Relaxed surfaces of SrNi4O8 (R-3m)

Miller indices refer to the conventional cell with roughly a = 5.7 Å, c = 17.9 Å. A slab's termination, or an adsorbate's site, needn't be the most stable one. Unless it was free, the lattice is the bulk crystal's, which may come from another functional.

A (01-12) slab (24 Ni, 48 O and 6 Sr atoms, net moment 2 μB), relaxed in r2SCAN+U with the first 26 atoms held:
78
Lattice="6.811 0 0 0 11.3343 0 0 0 26.7076" pbc="T T F"
O 6.787 1.328 12.004
O 6.787 4.339 12.004
O 6.787 6.995 12.004
O 6.787 10.006 12.004
Sr 2.096 0 12.291
Ni 5.501 0 12.291
Ni 5.501 2.834 12.291
Sr 2.096 5.667 12.291
Ni 5.501 5.667 12.291
Ni 5.501 8.501 12.291
O 4.215 1.328 12.578
O 4.215 4.339 12.578
O 4.215 6.995 12.578
O 4.215 10.006 12.578
O 5.551 0 14.184
O 5.551 5.667 14.184
O 5.534 2.834 14.291
O 5.534 8.501 14.291
Ni 4.322 1.417 14.443
Ni 4.322 4.25 14.443
Ni 4.322 7.084 14.443
Ni 4.322 9.917 14.443
O 3.11 0 14.595
O 3.11 5.667 14.595
O 3.094 2.834 14.703
O 3.094 8.501 14.703
O 2.295 7.154 7.606
O 2.337 1.391 7.688
O 2.314 9.891 7.678
O 2.431 4.122 7.765
Ni 1.179 2.791 8.043
Ni 1.127 8.516 8.027
Ni 1.176 11.317 8.019
Sr 4.38 2.716 8.129
Ni 1.363 5.627 8.081
Sr 4.337 8.526 8.135
O 6.711 4.188 8.239
O 6.7 1.4 8.254
O 6.652 7.15 8.265
O 6.672 9.919 8.256
O 1.118 2.826 10.045
O 1.128 5.679 9.996
O 1.108 8.507 10.041
O 1.126 11.326 10.013
Ni 6.719 4.249 10.138
Ni 6.706 7.091 10.138
Ni 6.724 1.405 10.153
Ni 6.712 9.924 10.152
O 5.511 2.829 10.267
O 5.49 8.507 10.271
O 5.463 0.003 10.387
O 5.465 5.666 10.382
O 4.382 1.474 16.304
O 4.388 4.19 16.302
O 4.381 7.142 16.305
O 4.389 9.857 16.301
Ni 3.07 0.003 16.51
Ni 3.103 2.837 16.548
Ni 3.071 5.67 16.51
Ni 3.103 8.504 16.548
O 1.815 1.52 16.697
O 1.823 4.162 16.692
O 1.816 7.188 16.697
O 1.823 9.83 16.692
Sr 6.456 2.838 16.824
Sr 6.456 8.503 16.823
O 3.163 0.005 18.341
O 3.163 5.672 18.341
O 3.202 2.839 18.387
O 3.202 8.506 18.387
Ni 1.968 1.423 18.659
Ni 1.97 4.253 18.662
Ni 1.968 7.09 18.659
Ni 1.969 9.92 18.662
O 0.837 0.006 18.961
O 0.865 2.838 19.038
O 0.837 5.673 18.961
O 0.865 8.506 19.038

A (01-18) slab (48 Ni, 96 O and 12 Sr atoms), relaxed in r2SCAN+U:
156
Lattice="11.3343 0 0 5.6671 14.3865 0 0 0 27.6271" pbc="T T F"
O 10.053 11.841 8.338
O 15.72 11.841 8.338
O 7.266 11.85 8.337
O 12.933 11.85 8.337
Ni 5.829 10.732 8.818
Ni 8.67 10.661 8.813
Ni 11.496 10.732 8.818
Ni 14.337 10.661 8.813
O 7.304 6.828 8.96
O 12.971 6.828 8.96
Ni 5.96 8.004 8.971
Ni 11.627 8.004 8.971
Sr 6.211 4.825 9.053
Sr 11.878 4.825 9.053
O 4.806 6.729 9.123
O 10.473 6.729 9.123
O 4.505 9.48 9.127
O 7.152 9.48 9.114
O 10.172 9.48 9.127
O 12.819 9.48 9.114
O 8.664 14.033 9.268
O 14.331 14.033 9.268
O 5.808 14.066 9.256
O 11.475 14.066 9.256
Ni 7.246 12.946 9.814
Ni 10.066 12.939 9.834
Ni 12.913 12.946 9.814
Ni 15.733 12.939 9.834
O 4.367 1.914 10.218
O 10.034 1.914 10.218
O 1.391 2.045 10.178
O 7.058 2.045 10.178
O 5.833 11.887 10.445
O 11.5 11.887 10.445
O 8.648 11.891 10.458
O 14.315 11.891 10.458
Sr 3.111 7.836 10.566
Sr 8.778 7.836 10.566
Ni 2.942 0.792 10.746
Ni 5.776 0.81 10.742
Ni 8.609 0.792 10.746
Ni 11.443 0.81 10.742
O 2.894 4.135 11.241
O 5.725 4.057 11.249
O 8.561 4.135 11.241
O 11.392 4.057 11.249
O 7.179 14.097 11.317
O 12.846 14.097 11.317
O 10.163 14 11.366
O 15.83 14 11.366
Ni 1.481 2.995 11.768
Ni 4.314 2.984 11.765
Ni 7.149 2.995 11.768
Ni 9.982 2.984 11.765
O 2.896 1.878 12.286
O 5.74 1.872 12.299
O 8.564 1.878 12.286
O 11.407 1.872 12.299
O 4.266 6.377 12.292
O 7.273 6.393 12.273
O 9.933 6.377 12.292
O 12.94 6.393 12.273
Ni 2.921 5.209 12.819
Ni 8.588 5.209 12.819
Sr 5.848 12.47 12.835
Sr 11.515 12.47 12.835
Ni 5.758 5.205 12.886
Ni 11.425 5.205 12.886
O 8.614 8.485 13.162
O 14.281 8.485 13.162
O 4.23 3.964 13.346
O 9.897 3.964 13.346
O 5.781 8.586 13.277
O 11.448 8.586 13.277
O 1.596 3.987 13.358
O 7.263 3.987 13.358
Ni 4.361 7.446 13.814
Ni 7.194 7.446 13.814
Ni 10.028 7.446 13.814
Ni 12.861 7.446 13.814
O 4.492 10.928 14.282
O 7.126 10.906 14.27
O 10.159 10.928 14.282
O 12.793 10.906 14.27
O 2.94 6.306 14.35
O 8.608 6.306 14.35
O 5.775 6.407 14.465
O 11.442 6.407 14.465
Ni 8.631 9.688 14.742
Ni 14.298 9.688 14.742
Sr 2.874 2.423 14.792
Sr 8.541 2.423 14.792
Ni 5.801 9.684 14.809
Ni 11.468 9.684 14.809
O 4.455 8.516 15.336
O 10.123 8.516 15.336
O 5.825 13.015 15.342
O 8.649 13.021 15.329
O 11.492 13.015 15.342
O 14.316 13.021 15.329
O 7.115 8.5 15.355
O 12.782 8.5 15.355
Ni 7.24 11.898 15.86
Ni 10.074 11.908 15.863
Ni 12.907 11.898 15.86
Ni 15.741 11.908 15.863
O 1.543 0.796 16.31
O 7.21 0.796 16.31
O 4.226 0.892 16.261
O 9.893 0.892 16.261
O 5.828 10.758 16.386
O 8.664 10.836 16.379
O 11.495 10.758 16.386
O 14.331 10.836 16.379
Ni 5.78 14.101 16.881
Ni 8.613 14.083 16.885
Ni 11.447 14.101 16.881
Ni 14.28 14.083 16.885
Sr 5.61 7.057 17.062
Sr 11.277 7.057 17.062
O 2.889 3.006 17.183
O 5.741 3.002 17.17
O 8.556 3.006 17.183
O 11.408 3.002 17.17
O 7.33 12.848 17.449
O 12.997 12.848 17.449
O 10.022 12.978 17.41
O 15.689 12.978 17.41
Ni 1.476 1.947 17.813
Ni 7.143 1.947 17.813
Ni 4.323 1.954 17.794
Ni 9.99 1.954 17.794
O 2.913 0.827 18.371
O 8.581 0.827 18.371
O 5.725 0.859 18.359
O 11.392 0.859 18.359
O 4.216 5.413 18.5
O 7.237 5.413 18.513
O 9.884 5.413 18.5
O 12.904 5.413 18.513
O 3.914 8.164 18.504
O 9.581 8.164 18.504
Sr 8.176 10.068 18.574
Sr 13.843 10.068 18.574
Ni 2.761 6.889 18.657
Ni 8.428 6.889 18.657
O 7.083 8.064 18.669
O 12.751 8.064 18.669
Ni 2.893 4.16 18.81
Ni 5.719 4.232 18.814
Ni 8.56 4.16 18.81
Ni 11.386 4.232 18.814
O 1.455 3.042 19.291
O 7.122 3.042 19.291
O 4.336 3.051 19.29
O 10.003 3.051 19.29
